Relaxed structures from a DFT study of these cases:
- RuO4 adsorbed on a full inhibitor layer of methanethiol (bound by MeSH → CH3S* + ½ H2; 6.3 per nm²) on bare Ru(0001)
- the reaction RuO4 → RuO3* + O* at a full inhibitor layer of methanethiol (bound by MeSH → CH3S* + ½ H2; 6.3 per nm²) on bare Ru(0001)
- RuO4 adsorbed on a full inhibitor layer of methanethiol (bound by MeSH → CH3S* + ½ H2; 6.3 per nm²), less one molecule per cell, on bare Ru(0001)
- the reaction RuO4 → RuO3* + O* at a full inhibitor layer of methanethiol (bound by MeSH → CH3S* + ½ H2; 6.3 per nm²), less one molecule per cell, on bare Ru(0001)

They can include metastable forms and reference structures, such as a clean host or a free molecule. Learned potentials proposed many of the starting structures, and made any amorphous part.

A slab (C9H27O4Ru101S9), relaxed in r2SCAN+rVV10 with the first 50 atoms held:
150
Lattice="13.485 0 0 -6.7425 11.6784 0 0 0 22.5" pbc="T T F"
Ru 0 1.557 6
Ru 2.697 1.557 6
Ru 5.394 1.557 6
Ru 8.091 1.557 6
Ru 10.788 1.557 6
Ru -1.349 3.893 6
Ru 1.348 3.893 6
Ru 4.045 3.893 6
Ru 6.742 3.893 6
Ru 9.439 3.893 6
Ru -2.697 6.229 6
Ru 0 6.229 6
Ru 2.697 6.229 6
Ru 5.394 6.229 6
Ru 8.091 6.229 6
Ru -4.046 8.564 6
Ru -1.349 8.564 6
Ru 1.348 8.564 6
Ru 4.045 8.564 6
Ru 6.742 8.564 6
Ru -5.394 10.9 6
Ru -2.697 10.9 6
Ru 0 10.9 6
Ru 2.697 10.9 6
Ru 5.394 10.9 6
Ru 1.348 0.779 8.126
Ru 4.045 0.779 8.126
Ru 6.742 0.779 8.126
Ru 9.439 0.779 8.126
Ru 12.136 0.779 8.126
Ru 0 3.114 8.126
Ru 2.697 3.114 8.126
Ru 5.394 3.114 8.126
Ru 8.091 3.114 8.126
Ru 10.788 3.114 8.126
Ru -1.349 5.45 8.126
Ru 1.348 5.45 8.126
Ru 4.045 5.45 8.126
Ru 6.742 5.45 8.126
Ru 9.439 5.45 8.126
Ru -2.697 7.786 8.126
Ru 0 7.786 8.126
Ru 2.697 7.786 8.126
Ru 5.394 7.786 8.126
Ru 8.091 7.786 8.126
Ru -4.046 10.121 8.126
Ru -1.349 10.121 8.126
Ru 1.348 10.121 8.126
Ru 4.045 10.121 8.126
Ru 6.742 10.121 8.126
Ru 0.019 1.542 10.239
Ru 5.395 1.557 10.219
Ru 8.104 1.567 10.243
Ru 6.757 3.884 10.23
Ru 9.446 3.895 10.216
Ru -0.004 6.225 10.246
Ru 2.701 6.223 10.224
Ru 8.1 6.238 10.238
Ru -4.041 8.566 10.223
Ru -1.341 8.555 10.243
Ru 4.05 8.552 10.239
Ru -5.409 10.918 10.239
Ru -2.701 10.898 10.225
Ru 0.005 10.892 10.232
Ru 2.697 10.895 10.233
Ru 5.402 10.889 10.229
Ru 2.682 1.562 10.266
Ru 10.785 1.569 10.267
Ru -1.36 3.879 10.265
Ru 1.366 3.895 10.254
Ru 4.037 3.901 10.27
Ru -2.688 6.21 10.253
Ru 5.379 6.222 10.256
Ru 1.338 8.569 10.251
Ru 6.748 8.56 10.256
Ru -4.058 10.12 12.247
Ru 4.058 0.78 12.284
Ru 6.708 0.777 12.284
Ru 9.415 0.766 12.317
Ru 12.162 0.779 12.279
Ru 0.036 3.109 12.302
Ru 5.444 3.113 12.28
Ru 8.083 3.091 12.311
Ru 1.354 5.438 12.288
Ru -1.312 5.49 12.333
Ru 6.764 5.477 12.288
Ru 9.442 5.459 12.294
Ru -2.692 7.799 12.3
Ru -0.037 7.782 12.344
Ru 2.695 7.799 12.289
Ru 5.419 7.844 12.325
Ru 8.108 7.78 12.305
Ru -1.313 10.137 12.307
Ru 1.339 10.1 12.315
Ru 4.024 10.128 12.291
Ru 6.719 10.084 12.336
Ru 1.385 0.764 12.389
Ru 2.681 3.059 12.381
Ru 10.827 3.088 12.544
Ru 4.106 5.431 12.531
S 9.311 3.998 14.013
S 5.591 4.535 14.045
S 2.596 6.296 13.992
S -4.033 8.707 14.023
S 2.661 10.846 14.038
S -1.224 2.165 14.071
S -1.288 11.657 14.072
O 2.809 2.992 14.35
S -0.595 6.525 14.314
S 5.728 9.054 14.317
O 1.477 0.67 14.367
H 7.34 7.361 15.126
H -2.804 6.755 15.347
Ru 2.147 1.843 15.608
C -1.79 7.052 15.601
C 6.56 7.982 15.565
H -4.929 10.2 15.649
H 10.727 1.326 15.685
C 11.761 1.662 15.748
H -1.736 8.133 15.712
C -4.056 9.549 15.651
H -3.158 10.164 15.71
C -0.525 11.606 15.74
H 6.968 0.716 15.791
C 9.472 4.099 15.831
C 5.418 4.172 15.819
C 2.563 6.031 15.789
C 2.88 10.356 15.787
H 4.519 3.57 15.944
H 2.571 9.313 15.861
H -0.062 10.627 15.85
H 12.428 0.845 16.023
H 2.536 4.954 15.958
H 5.768 7.349 15.968
H 3.936 10.452 16.034
H 6.3 3.593 16.094
H 10.487 4.413 16.07
H 8.752 4.844 16.17
H 1.645 6.492 16.15
H 3.441 6.498 16.235
H 9.253 3.125 16.266
H 11.9 2.494 16.433
H 5.376 5.098 16.39
H 6.959 8.611 16.36
H 2.26 10.992 16.416
H 5.42 0.096 16.462
O 3.435 1.105 16.467
O 0.907 2.655 16.466
H -1.465 6.568 16.526
H -4.088 8.811 16.452

A slab (C9H27O4Ru101S9), relaxed in r2SCAN+rVV10 with the first 50 atoms held:
150
Lattice="13.485 0 0 -6.7425 11.6784 0 0 0 22.5" pbc="T T F"
Ru 0 1.557 6
Ru 2.697 1.557 6
Ru 5.394 1.557 6
Ru 8.091 1.557 6
Ru 10.788 1.557 6
Ru -1.349 3.893 6
Ru 1.348 3.893 6
Ru 4.045 3.893 6
Ru 6.742 3.893 6
Ru 9.439 3.893 6
Ru -2.697 6.229 6
Ru 0 6.229 6
Ru 2.697 6.229 6
Ru 5.394 6.229 6
Ru 8.091 6.229 6
Ru -4.046 8.564 6
Ru -1.349 8.564 6
Ru 1.348 8.564 6
Ru 4.045 8.564 6
Ru 6.742 8.564 6
Ru -5.394 10.9 6
Ru -2.697 10.9 6
Ru 0 10.9 6
Ru 2.697 10.9 6
Ru 5.394 10.9 6
Ru 1.348 0.779 8.126
Ru 4.045 0.779 8.126
Ru 6.742 0.779 8.126
Ru 9.439 0.779 8.126
Ru 12.136 0.779 8.126
Ru 0 3.114 8.126
Ru 2.697 3.114 8.126
Ru 5.394 3.114 8.126
Ru 8.091 3.114 8.126
Ru 10.788 3.114 8.126
Ru -1.349 5.45 8.126
Ru 1.348 5.45 8.126
Ru 4.045 5.45 8.126
Ru 6.742 5.45 8.126
Ru 9.439 5.45 8.126
Ru -2.697 7.786 8.126
Ru 0 7.786 8.126
Ru 2.697 7.786 8.126
Ru 5.394 7.786 8.126
Ru 8.091 7.786 8.126
Ru -4.046 10.121 8.126
Ru -1.349 10.121 8.126
Ru 1.348 10.121 8.126
Ru 4.045 10.121 8.126
Ru 6.742 10.121 8.126
Ru 5.409 1.548 10.212
Ru 8.088 1.542 10.245
Ru 0.006 1.553 10.224
Ru 6.734 3.893 10.245
Ru 9.448 3.896 10.194
Ru -2.691 6.213 10.214
Ru 0.005 6.225 10.242
Ru 2.702 6.228 10.226
Ru 5.373 6.225 10.25
Ru 8.086 6.244 10.229
Ru -4.045 8.57 10.22
Ru -1.344 8.553 10.234
Ru 4.043 8.551 10.233
Ru -5.386 10.889 10.25
Ru 2.695 10.896 10.213
Ru 5.412 10.893 10.226
Ru 2.709 1.554 10.268
Ru 10.778 1.576 10.264
Ru -1.368 3.873 10.251
Ru 1.364 3.899 10.257
Ru 4.053 3.893 10.285
Ru 1.337 8.598 10.28
Ru 6.752 8.571 10.264
Ru -2.717 10.902 10.268
Ru 0.02 10.895 10.262
Ru 1.301 0.745 12.315
Ru 6.762 0.806 12.319
Ru 9.391 0.791 12.317
Ru 12.164 0.783 12.284
Ru 0.014 3.125 12.287
Ru 8.11 3.111 12.286
Ru 1.338 5.438 12.293
Ru -1.329 5.489 12.291
Ru 6.768 5.483 12.282
Ru 9.435 5.455 12.257
Ru -0.036 7.713 12.344
Ru -2.689 7.774 12.262
Ru 2.698 7.808 12.295
Ru 5.417 7.84 12.331
Ru 8.088 7.778 12.301
Ru -1.311 10.068 12.304
Ru 4.05 10.125 12.255
Ru 4.031 0.737 12.394
Ru 2.64 3.102 12.377
Ru 5.436 3.17 12.372
Ru 6.704 10.09 12.366
Ru 4.073 5.439 12.518
Ru -4.023 10.213 12.488
Ru 10.814 3.098 12.552
Ru 1.308 10.129 12.569
O 5.421 1.579 13.551
S 9.292 4.041 14.007
S 2.604 6.363 14.017
S -3.976 8.483 14.003
S 2.905 10.944 14.008
S -1.217 2.191 14.077
S 5.544 4.668 14.121
O -3.403 11.45 14.053
S -1.061 6.538 14.337
S 5.745 9.034 14.336
S -0.224 10.434 14.332
O 2.49 2.862 14.355
Ru 2.067 1.092 14.576
H 0.581 4.835 15.087
H 7.428 7.443 15.202
H 0.861 8.508 15.351
H 4.262 3.299 15.598
C -0.13 5.516 15.55
C 6.695 8.128 15.621
H -2.692 9.647 15.628
H 6.011 2.95 15.7
C 5.258 3.738 15.672
C -3.619 9.084 15.692
C 0.079 9.198 15.663
O 1.059 0.496 15.824
H 10.725 1.581 15.795
C 11.743 1.967 15.808
C 9.343 4.435 15.789
C 3.096 6.344 15.781
H 4.13 6.678 15.831
C 3.048 10.593 15.791
H -0.833 8.64 15.858
H 2.934 9.52 15.93
H 8.444 5.019 15.992
H 10.233 5.039 15.969
H -4.425 9.752 15.993
H -0.883 4.943 16.093
H 4.049 10.898 16.092
H 12.452 1.26 16.24
H 2.983 5.327 16.154
H 5.959 7.57 16.203
H 11.791 2.925 16.322
H 0.369 6.184 16.254
H 2.445 7.027 16.326
H 7.167 8.865 16.269
H 2.277 11.152 16.32
H 9.348 3.519 16.377
H -3.532 8.222 16.353
H 5.353 4.418 16.517
H 0.376 9.759 16.55
